Relaxed structures: Si0.125Ge0.875/In0.3125Al0.3125Ga0.375P0.875Sb0.125 on Ge(110)

Each layer is strained to the substrate's lattice, and an alloy is one quasirandom cell.

Bulk In0.3125Al0.3125Ga0.375P0.875Sb0.125, strained in its (110) plane (5 Al, 6 Ga, 5 In, 14 P and 2 Sb atoms), relaxed in r2SCAN+rVV10:
32
Lattice="7.9903 0 0 0 11.3 0 0 0 8.0337" pbc="T T T"
Ga 0.134 5.69 0.826
Ga 4.001 0.007 0.924
P 2.023 4.314 0.882
Sb 5.98 4.294 0.897
P 1.999 9.999 0.869
Ga 3.885 5.811 0.959
P 5.98 9.922 0.958
Ga 7.977 11.276 0.954
P 3.966 1.285 2.919
P 4.061 7.113 2.94
P 0.037 1.168 3.022
In 1.961 2.83 2.973
Sb 7.925 6.969 3.041
In 2.068 8.636 2.998
Al 5.9 8.593 2.968
In 6.035 2.706 3.104
P 6.065 9.807 5.045
P 1.938 4.186 5.14
In 4.005 5.685 5.071
Al 7.987 11.241 5.07
In 3.988 11.276 5.08
P 6.064 4.17 5.162
Al 0.003 5.539 5.23
P 1.909 9.898 5.16
Al 6.006 2.67 6.946
P 0.016 1.372 7.023
P 0.017 7.127 7.016
Ga 1.968 8.517 7.045
P 3.983 1.474 7.102
Ga 1.998 2.802 7.059
P 3.968 7.232 7.102
Al 6.009 8.492 7.055

A superlattice of the two layers (10 Al, 12 Ga, 56 Ge, 10 In, 28 P, 4 Sb and 8 Si atoms), relaxed in r2SCAN:
128
Lattice="7.9903 0 0 0 11.3 0 0 0 31.9274" pbc="T T T"
Ge 1.974 4.282 0.937
Ge 6.044 9.967 0.886
Ge 3.989 0.039 0.983
Si 7.985 0.102 0.966
Ge 6.003 4.287 0.955
Ge 3.988 5.703 0.977
Ge 7.983 5.72 1.005
Ge 1.937 9.968 0.953
Si 0.005 1.511 2.895
Ge 3.982 1.518 2.942
Ge 3.979 7.183 2.936
Ge 5.99 8.597 2.929
Ge 1.965 2.931 2.98
Ge 6.017 2.904 2.963
Ge 0.007 7.194 2.953
Ge 1.992 8.625 2.993
Ge 0.025 0.105 4.873
Ge 3.965 0.081 4.921
Si 1.988 4.333 4.937
Ge 5.997 4.331 4.936
Ge 0.025 5.73 4.916
Ge 3.966 5.728 4.917
Si 1.991 10.008 4.942
Ge 5.994 10.001 4.927
Ge 0.008 1.495 6.915
Ge 3.985 1.52 6.897
Ge 1.991 2.946 6.902
Ge 5.996 2.912 6.908
Ge 0.01 7.175 6.89
Ge 3.983 7.186 6.903
Ge 1.986 8.622 6.9
Ge 6.002 8.59 6.926
Si 0.007 0.138 8.917
Ge 3.99 0.114 8.893
Ge 1.994 4.342 8.915
Ge 5.997 4.344 8.876
Ge 0.004 5.76 8.876
Ge 3.992 5.759 8.894
Ge 1.965 10.028 8.912
Ge 6.026 10.028 8.928
Ge 6.029 2.913 10.849
Si 0.006 1.511 10.852
Ge 3.996 1.535 10.876
Ge 1.968 2.928 10.926
Ge 0.006 7.162 10.869
Ge 3.992 7.175 10.887
Ge 1.991 8.591 10.9
Ge 6.003 8.581 10.923
Ge 0.044 0.12 12.827
Ge 3.96 0.076 12.833
Ge 6.007 4.348 12.823
Si 1.992 10.02 12.822
Si 1.991 4.348 12.888
Ge 3.969 5.741 12.876
Ge 0.033 5.76 12.864
Ge 6.007 10.013 12.92
Ge 5.984 2.76 14.66
Ge 2.019 2.912 14.836
Ge 2.005 8.644 14.781
Ge 0.027 1.442 14.899
Ge 3.974 1.424 14.853
Ge 0.05 7.184 14.857
Ge 3.956 7.172 14.883
Ge 5.995 8.548 14.91
Ga 0.169 5.624 16.686
P 2.042 4.238 16.801
Sb 5.993 4.24 16.76
P 2.013 9.949 16.753
Ga 4.014 11.267 16.81
Ga 3.88 5.755 16.853
P 5.975 9.86 16.899
Ga 7.975 11.229 16.856
P 3.978 1.189 18.831
In 1.963 2.709 18.867
Sb 7.915 6.843 18.937
P 4.064 7.008 18.855
In 2.058 8.514 18.86
Al 5.902 8.477 18.875
P 0.042 1.056 18.952
In 6.05 2.602 18.963
P 6.07 9.701 20.939
P 1.937 4.083 21.023
P 6.067 4.06 21.036
In 4.008 5.575 20.972
P 1.912 9.784 21.031
Al 0 11.13 20.985
In 3.993 11.167 20.98
Al 0.003 5.431 21.132
Al 6.006 2.566 22.831
P 0.016 1.268 22.923
Ga 1.998 2.697 22.938
P 0.018 7.018 22.915
Ga 1.97 8.409 22.923
Al 6.01 8.381 22.935
P 3.984 1.369 22.998
P 3.971 7.125 22.992
P 2.022 4.208 24.789
Sb 5.981 4.182 24.829
Ga 0.135 5.585 24.762
P 1.998 9.891 24.782
Ga 3.999 11.199 24.85
Ga 3.884 5.702 24.875
P 5.98 9.817 24.854
Ga 7.976 11.168 24.877
P 3.961 1.171 26.847
P 4.05 7.011 26.848
Al 5.893 8.482 26.842
P 0.04 1.056 26.949
In 1.96 2.718 26.868
In 2.065 8.548 26.923
In 6.033 2.585 27.043
Sb 7.924 6.872 26.98
P 6.056 9.699 28.892
P 1.937 4.072 29.022
In 4.002 5.571 28.965
Al 7.977 11.117 28.989
In 3.997 11.186 29.025
P 6.055 4.057 29.099
Al 7.988 5.401 29.147
P 1.916 9.787 29.107
P 7.977 1.305 30.928
P 7.981 6.977 30.939
Al 6.022 8.393 30.882
P 3.992 1.449 31.023
Ga 1.966 2.732 30.969
Al 6.013 2.712 31.005
P 3.986 7.112 30.999
Ga 1.946 8.395 31.003
